Relaxed point defects in Sr4N2ICl (R-3m)

Each is one defect in a periodic cell, named by the atoms that it adds and removes. Nearby atoms may have rearranged, and its site needn't be the most stable one. Unless it was free, the lattice is the bulk crystal's, which may come from another functional.

C in place of one N atom (CCl7I7N13Sr28, charge +1, atomic moments summing to 1 μB), loosely relaxed in r2SCAN+rVV10:
56
Lattice="-9.8398 3.4086 0 -1.968 10.2258 0 -1.968 -1.1362 -14.672" pbc="T T T"
I -3.937 2.315 -14.665
I -11.764 9.07 -14.665
Sr -5.91 1.136 -12.119
Sr -11.805 4.541 -12.112
Sr -7.874 4.54 -12.123
Sr -3.935 4.553 -12.112
Sr -9.837 7.947 -12.111
Sr -5.897 7.955 -12.113
Sr -11.808 11.368 -12.113
N -9.841 3.411 -10.785
N -5.907 3.409 -10.796
N -11.811 6.814 -10.79
N -7.871 6.811 -10.798
N -3.934 6.814 -10.786
N -9.841 10.222 -10.794
N -5.909 10.226 -10.791
Sr -7.876 2.27 -9.482
Sr -3.941 2.268 -9.481
Sr -9.843 5.685 -9.471
Sr -5.908 5.681 -9.477
Sr -11.802 9.085 -9.472
Sr -7.877 9.083 -9.476
Sr -3.941 9.087 -9.472
Cl -1.969 1.127 -7.32
Cl -5.944 1.159 -7.345
Cl -7.854 4.547 -7.325
Cl -3.941 4.502 -7.34
Cl -5.916 7.949 -7.331
Cl -9.848 7.96 -7.317
Cl -11.82 11.369 -7.314
Sr -9.757 3.465 -5.269
Sr -3.946 6.682 -5.313
Sr -6.032 10.291 -5.319
Sr -5.912 3.406 -5.205
Sr -1.964 3.384 -5.225
Sr -7.881 6.823 -5.237
Sr -9.86 10.233 -5.222
N -3.925 2.246 -3.894
N -7.896 2.283 -3.885
N -9.85 5.665 -3.877
N -5.889 5.706 -3.896
N -1.986 5.71 -3.885
N -7.846 9.088 -3.892
C -3.937 9.092 -3.879
Sr -9.835 7.963 -2.569
Sr -7.857 11.359 -2.55
Sr -1.963 1.279 -2.458
Sr -7.861 4.544 -2.535
Sr -3.942 4.568 -2.547
Sr -5.99 7.899 -2.493
Sr -11.677 11.302 -2.451
I -9.832 3.413 -0.006
I -5.901 3.407 -0.021
I -7.888 6.812 -0.018
I -3.94 6.824 -0.024
I -5.903 10.222 -0.023
